Relaxed surfaces of ZnBe4Se5 (C2)

Miller indices refer to the conventional cell with roughly a = 11.7 Å, b = 5.2 Å, c = 11.7 Å, beta = 90.1°. A slab's termination, or an adsorbate's site, needn't be the most stable one. Unless it was free, the lattice is the bulk crystal's, which may come from another functional.

A (112) slab (24 Be, 30 Se and 6 Zn atoms), relaxed in r2SCAN+rVV10 with the first 20 atoms held:
60
Lattice="6.4175 0 0 -2.0987 15.1476 0 0 0 23.3832" pbc="T T F"
Se 3.268 2.227 10.697
Se 3.281 11.331 10.683
Be 5.358 3.033 10.821
Be 1.083 6.087 10.831
Se 1.102 8.348 10.796
Be 3.242 9.1 10.793
Be -1.034 12.088 10.787
Be 1.104 15.136 10.804
Se -0.983 14.334 10.912
Se 5.419 5.27 10.956
Se 4.31 8.34 12.646
Be 0.011 9.055 12.622
Se -0.111 2.229 12.683
Zn 2.161 3.027 12.679
Se 2.184 5.433 12.664
Be 4.312 6.099 12.7
Se -0.107 11.277 12.658
Zn 2.153 12.114 12.658
Se 2.186 14.521 12.671
Be 4.317 15.146 12.667
Se 5.422 5.26 6.814
Se -0.965 14.318 6.813
Se 3.19 2.287 7.034
Se 3.207 11.403 6.996
Se 1.068 8.355 7.071
Be 2.924 0.17 7.504
Be 5.097 3.235 7.509
Be 0.804 6.238 7.521
Be -1.285 12.286 7.506
Be 2.952 9.326 7.559
Zn -2.051 15.094 8.842
Be 2.166 3.02 8.883
Zn 4.363 6.016 8.866
Be 0.063 9.103 8.92
Be 2.173 12.081 8.854
Se 0.031 2.369 8.971
Se 2.065 5.258 8.985
Se 4.341 8.431 8.959
Se 0.057 11.351 8.955
Se 2.077 14.311 8.962
Se 1.141 8.296 14.391
Se -0.963 14.339 14.409
Se 5.381 5.314 14.504
Be 1.103 6.074 14.532
Be 5.374 3.054 14.605
Be 3.244 9.034 14.56
Be -1.026 12.1 14.578
Be 1.129 15.123 14.592
Se 3.286 2.226 14.688
Se 3.29 11.294 14.658
Be 1.887 3.28 15.939
Be 3.986 6.226 15.887
Zn 6.154 0.228 16.014
Zn -0.294 9.28 15.996
Be 1.883 12.305 15.954
Se 2.096 5.359 16.392
Se -0.021 2.514 16.51
Se 4.06 8.271 16.489
Se -0.04 11.556 16.5
Se 1.988 14.367 16.501
